Relaxed crystal structures

MgCdZn2Te4 (I-42m), relaxed in HSE06:
{"group": "I-42m", "cell": {"a": 6.306, "c": 12.755}, "sites": [["Mg", "2a", 0, 0, 0], ["Cd", "2b", 0, 0, 0.5], ["Zn", "4d", 0, 0.5, 0.25], ["Te", "8i", 0.2469, 0.2469, 0.1332]]}
